Relaxed point defects in BeMgGe2As4 (I-4)

Each is one defect in a periodic cell, named by the atoms that it adds and removes. Nearby atoms may have rearranged, and its site needn't be the most stable one. Unless it was free, the lattice is the bulk crystal's, which may come from another functional.

Ge in place of one Be atom (As24Be5Ge13Mg6, charge +2), loosely relaxed in r2SCAN:
48
Lattice="2.8174 -8.4523 -5.5889 2.8174 8.4523 -5.5889 8.4523 -2.8174 5.5889" pbc="T T T"
Mg 5.567 -2.871 -8.328
As 7.19 -4.192 -6.89
As 4.104 -1.43 -6.868
As 9.726 -1.428 -6.892
As 7.167 1.436 -6.853
As 4.083 4.201 -6.889
Ge 5.676 -5.593 -5.559
Be 2.826 -2.828 -5.581
Be 8.444 -2.796 -5.568
Ge 5.632 -0.001 -5.58
Be 2.815 2.804 -5.582
As 7.067 -7.167 -4.301
As 4.22 -4.1 -4.292
As 9.846 -4.098 -4.3
As 7.047 -1.528 -4.287
As 4.217 1.54 -4.295
As 9.836 1.518 -4.294
As 7.056 4.089 -4.292
As 12.628 -1.428 -4.189
As 4.275 7.062 -4.188
Mg 2.877 -0.084 -2.871
Ge 5.653 -8.389 -2.755
Mg 8.457 -5.634 -2.799
Ge 5.646 -2.822 -2.784
Mg 8.452 -0.018 -2.799
Ge 5.632 2.816 -2.785
Mg 2.888 -5.586 -2.738
Ge 11.241 -2.859 -2.749
As 1.406 1.446 -1.427
As 9.874 4.181 -1.42
As 9.994 -7.021 -1.309
As 6.921 -4.263 -1.311
As 4.355 -1.399 -1.3
As 9.981 -1.387 -1.302
As 6.909 1.368 -1.32
Ge 8.418 -8.412 -0.054
Be 5.65 -5.623 0.018
Ge 2.852 -2.862 -0.048
Ge 8.445 -2.829 -0.037
Ge 0.005 0.004 -0.007
Be 5.634 -0.007 0
Ge 8.398 2.778 0.018
As 9.866 -4.356 1.257
As 7.039 -1.299 1.26
As 9.872 1.285 1.276
Ge 8.492 -5.664 2.749
Mg 5.581 -2.747 2.724
Ge 8.409 0.02 2.753

Ge in place of one Be atom (As24Be5Ge13Mg6, charge +1, atomic moments summing to 0.5 μB), loosely relaxed in r2SCAN:
48
Lattice="2.8174 -8.4523 -5.5889 2.8174 8.4523 -5.5889 8.4523 -2.8174 5.5889" pbc="T T T"
Mg 5.58 -2.865 -8.348
As 7.206 -4.174 -6.901
As 4.105 -1.419 -6.884
As 9.753 -1.409 -6.865
As 7.169 1.433 -6.894
As 4.088 4.192 -6.884
Ge 5.686 -5.589 -5.585
Be 2.829 -2.818 -5.587
Be 8.462 -2.786 -5.573
Ge 5.642 0.01 -5.596
Be 2.816 2.805 -5.574
Ge 5.703 5.53 -5.599
Ge 2.854 -8.436 -5.535
As 7.058 -7.181 -4.305
As 4.221 -4.102 -4.307
As 9.841 -4.098 -4.298
As 7.053 -1.525 -4.294
As 4.218 1.53 -4.293
As 9.782 1.562 -4.287
As 7.118 4.038 -4.292
As 12.56 -1.393 -4.203
As 4.35 6.989 -4.201
Mg 2.872 -0.086 -2.858
Ge 5.661 -8.437 -2.761
Mg 2.854 -5.597 -2.77
Mg 8.459 -5.649 -2.809
Ge 5.645 -2.821 -2.793
Mg 8.443 -0.009 -2.79
Ge 5.644 2.814 -2.793
Ge 11.227 -2.832 -2.75
As 1.409 1.476 -1.456
As 9.89 4.198 -1.412
As 9.983 -7.016 -1.291
As 6.929 -4.26 -1.324
As 4.346 -1.425 -1.294
As 9.968 -1.385 -1.285
As 6.893 1.366 -1.307
Ge 8.386 -8.371 0.002
Be 5.656 -5.634 -0.018
Ge 8.437 -2.826 -0.019
Be 5.619 -0.015 -0.002
Ge 8.405 2.796 -0.001
As 9.861 -4.368 1.267
As 7.017 -1.291 1.27
As 9.859 1.292 1.271
Mg 5.578 -2.756 2.743
Ge 8.469 -5.665 2.765
Ge 8.401 0.035 2.756

Ge in place of one Mg atom (As64Be16Ge33Mg15, charge +2), relaxed in r2SCAN:
128
Lattice="0 -11.2698 -11.1778 -11.2698 0 -11.1778 11.2698 0 -11.1778" pbc="T T T"
Ge -2.819 -11.261 -30.669
Ge -0.001 -8.451 -30.731
As 1.496 -9.827 -29.301
Be -2.822 -8.498 -27.959
As -1.439 -9.729 -26.628
As 4.194 -9.744 -26.644
As 1.436 -7.175 -26.629
Ge -5.636 -8.467 -25.154
Ge -0.003 -8.45 -25.134
Mg -2.83 -5.628 -25.128
As -4.337 -9.871 -23.654
As 1.293 -9.875 -23.654
As 6.94 -9.877 -23.654
As -1.296 -7.024 -23.652
As 4.336 -7.031 -23.653
As 1.294 -4.241 -23.657
Be -0.003 -11.267 -22.37
Be 5.638 -11.257 -22.359
Ge -8.438 -8.51 -22.368
Be -5.638 -5.646 -22.359
Be 0.004 -5.635 -22.369
Ge -2.812 -8.453 -22.344
Ge 2.81 -8.448 -22.346
Ge -2.805 -2.819 -22.34
As -6.987 -9.987 -21.066
As -1.384 -9.985 -21.054
As 4.24 -9.985 -21.057
As -4.243 -6.918 -21.055
As 1.382 -6.918 -21.052
As 6.987 -6.917 -21.064
As -1.382 -4.354 -21.052
As 1.382 -1.312 -21.071
As 9.915 -9.94 -21.004
As 4.257 -4.342 -21.039
Ge -2.818 -11.267 -19.566
Ge 2.813 -11.268 -19.562
Mg -0.001 -8.452 -19.562
Mg 5.614 -8.458 -19.563
Mg -5.616 -8.446 -19.563
Ge -2.817 -5.633 -19.561
Ge 2.814 -5.634 -19.566
Mg 0.006 -2.835 -19.56
Ge -8.455 -5.64 -19.492
Mg 5.633 -2.817 -19.528
As -4.104 -9.845 -18.07
As 1.526 -9.845 -18.07
As 7.133 -9.839 -18.051
As -7.136 -7.062 -18.053
As -1.527 -7.056 -18.072
As 4.103 -7.056 -18.072
As 9.771 -7.075 -18.123
As 7.195 -4.255 -18.054
As -4.118 -4.203 -18.086
As 1.525 -4.22 -18.065
As -1.522 -1.444 -18.06
As 4.072 -1.376 -18.055
Ge -5.626 -11.255 -16.761
Ge 0.003 -11.264 -16.765
Be 2.816 -8.454 -16.787
Be -8.449 -8.404 -16.782
Be -2.813 -8.449 -16.787
Ge -5.622 -5.618 -16.752
Ge -0.004 -5.64 -16.764
Ge 5.624 -5.646 -16.761
Be -2.833 -2.831 -16.778
Be 2.806 -2.82 -16.789
Ge -5.65 -0.016 -16.751
Ge -11.222 -5.621 -16.738
Ge -0.05 -0.011 -16.738
As -1.436 -9.74 -15.47
As 4.197 -9.738 -15.47
As -4.199 -7.166 -15.471
As 1.435 -7.165 -15.471
As 7.073 -7.158 -15.466
As -7.068 -4.1 -15.466
As -1.431 -4.104 -15.473
As 4.206 -4.093 -15.471
As 9.825 -4.108 -15.461
As -4.204 -1.536 -15.467
As 1.443 -1.525 -15.463
As 7.061 -1.54 -15.473
Ge -0.001 -8.451 -13.994
Ge -5.637 -8.435 -13.977
Mg -8.444 -5.628 -13.97
Mg -2.827 -5.623 -13.985
Mg 2.816 -5.628 -13.986
Ge -11.257 -2.812 -13.971
Ge -5.637 -2.817 -13.979
Ge -0.015 -2.82 -13.971
Ge 5.632 -2.815 -13.969
Mg -8.444 -0.013 -13.985
Mg -2.829 -0.008 -13.97
Mg 2.826 -0.004 -13.952
As 1.29 -9.881 -12.501
As -1.29 -7.023 -12.5
As 4.328 -7.025 -12.475
As -4.348 -4.236 -12.485
As 1.294 -4.25 -12.47
As 6.915 -4.229 -12.459
As -6.923 -1.397 -12.484
As -1.295 -1.39 -12.478
As 4.351 -1.401 -12.459
As 9.973 -1.383 -12.47
Ge -2.832 -8.394 -11.191
Be -5.653 -5.616 -11.207
Be -0.052 -5.636 -11.193
Ge -8.435 -2.832 -11.185
Ge -2.836 -2.802 -11.186
Ge 2.803 -2.813 -11.163
Be -11.216 -0.001 -11.194
Be -5.614 -0.019 -11.206
As 4.202 -4.39 -9.879
As -1.383 -4.324 -9.894
As -4.258 -1.293 -9.86
As 1.379 -1.28 -9.873
As 7.065 -1.244 -9.877
As 1.355 -6.964 -9.825
Ge -2.826 -5.623 -8.46
Ge -8.447 -0.009 -8.461
Mg -0.009 -2.799 -8.382
Mg 5.634 -2.818 -8.424
As 1.519 -4.188 -6.881
As -1.528 -1.411 -6.888
As 4.116 -1.429 -6.91
Be -2.805 -2.813 -5.611
Be 2.835 -2.803 -5.6
As 1.43 -1.531 -4.296
Mg -2.818 -0.007 -2.809

Mg in place of one Ge atom (As64Be16Ge31Mg17, charge -2), relaxed in r2SCAN:
128
Lattice="0 -11.2698 -11.1778 -11.2698 0 -11.1778 11.2698 0 -11.1778" pbc="T T T"
Mg 0.058 -8.502 -30.682
As 1.646 -9.798 -29.235
Ge 0.002 -5.639 -27.937
As 4.185 -9.741 -26.634
As -1.476 -9.635 -26.647
As 1.435 -7.156 -26.637
Mg -2.77 -11.218 -25.205
Ge -5.625 -8.456 -25.156
Ge 5.629 -8.466 -25.151
Ge -0.075 -8.411 -25.174
Mg -8.456 -11.268 -25.141
Mg -2.818 -5.644 -25.148
As -4.323 -9.885 -23.671
As 1.261 -9.86 -23.712
As 4.341 -7.032 -23.658
As 6.927 -9.872 -23.646
As -1.282 -6.985 -23.621
As 1.293 -4.222 -23.643
Be -5.612 -11.266 -22.392
Ge 2.792 -8.465 -22.38
Ge -2.816 -8.439 -22.361
Ge -8.438 -8.451 -22.345
Ge 8.463 -8.474 -22.312
Be -0.004 -5.611 -22.348
Ge 2.803 -2.795 -22.313
Be -0.001 0.001 -22.331
As -6.974 -9.991 -21.096
As -1.383 -9.986 -21.074
As 4.236 -9.978 -21.067
As -4.252 -6.922 -21.052
As 1.381 -6.925 -21.06
As 9.871 -10.012 -20.996
As 7.015 -6.924 -21.043
As -1.377 -4.329 -21.046
As 4.251 -4.346 -21.046
As 1.393 -1.258 -20.995
Ge -2.817 -11.265 -19.574
Mg -5.639 -8.457 -19.567
Mg -0.005 -8.458 -19.571
Mg 5.624 -8.459 -19.554
Ge -2.817 -5.631 -19.571
Ge 2.8 -5.63 -19.565
Ge -8.413 -11.193 -19.549
Mg -0.064 -2.77 -19.509
Ge -2.863 -0.076 -19.549
As 7.155 -9.85 -18.069
As -4.109 -9.85 -18.068
As 1.525 -9.848 -18.07
As -1.526 -7.058 -18.076
As 9.748 -7.064 -18.071
As -7.144 -7.039 -18.071
As 4.1 -7.048 -18.072
As -4.13 -4.234 -18.072
As 1.516 -4.203 -18.072
As 7.165 -4.219 -18.068
As -1.649 -1.47 -18.061
As 4.109 -1.419 -18.069
Be 2.822 -8.452 -16.778
Be -8.42 -8.419 -16.81
Be -2.82 -8.449 -16.783
Ge -5.637 -5.636 -16.768
Ge -0.006 -5.632 -16.759
Be -2.849 -2.855 -16.818
Ge -5.629 -0.001 -16.762
Mg -0.001 -0.001 -16.773
Ge 5.624 0 -16.759
Be 8.434 -8.431 -16.746
Ge 5.631 -5.633 -16.749
Be 2.831 -2.838 -16.746
As -1.438 -9.74 -15.461
As 4.201 -9.745 -15.459
As -4.21 -7.172 -15.46
As 1.432 -7.168 -15.463
As 7.055 -7.153 -15.475
As -7.062 -4.1 -15.459
As -1.44 -4.117 -15.46
As 4.209 -4.116 -15.472
As 9.835 -4.103 -15.459
As 1.471 -1.636 -15.466
As -4.191 -1.534 -15.464
As 7.065 -1.526 -15.459
Ge 0.002 -8.457 -13.968
Mg -8.458 -5.625 -13.969
Mg -2.814 -5.649 -13.969
Mg 2.814 -5.628 -13.971
Ge 0.067 -2.862 -13.995
Ge -5.634 -2.803 -13.973
Ge 5.621 -2.814 -13.977
Ge 11.263 -2.81 -13.967
Mg 2.765 -0.057 -14.021
Mg 8.451 -0.003 -13.961
As 1.289 -9.877 -12.461
As -1.296 -7.048 -12.462
As 4.346 -7.032 -12.49
As -4.344 -4.239 -12.482
As 6.918 -4.239 -12.49
As -6.932 -1.397 -12.468
As -1.267 -1.411 -12.535
As 4.321 -1.387 -12.49
As 9.976 -1.391 -12.46
As 1.278 -4.286 -12.442
Be 0.002 -5.661 -11.168
Be -5.635 -5.635 -11.189
Be 5.633 -5.637 -11.195
Ge -2.797 -2.805 -11.202
Ge 2.812 -2.832 -11.183
Ge 8.434 -2.819 -11.168
Be -0.001 -0.002 -11.23
Be 5.611 -0.004 -11.213
As 1.373 -6.943 -9.863
As 4.247 -4.35 -9.876
As -1.385 -4.345 -9.884
As -4.242 -1.293 -9.887
As 1.378 -1.287 -9.893
As 6.969 -1.281 -9.916
Ge -2.805 -5.636 -8.386
Ge 2.814 -5.64 -8.392
Mg -5.629 -2.812 -8.375
Mg 0 -2.814 -8.39
Mg 5.635 -2.817 -8.389
Ge 2.81 -0.004 -8.396
As 1.522 -4.212 -6.897
As -1.531 -1.421 -6.891
As 4.104 -1.421 -6.894
Be -2.823 -2.819 -5.597
Be 2.82 -2.823 -5.606
Ge -0.003 0 -5.583
As 1.433 -1.532 -4.287
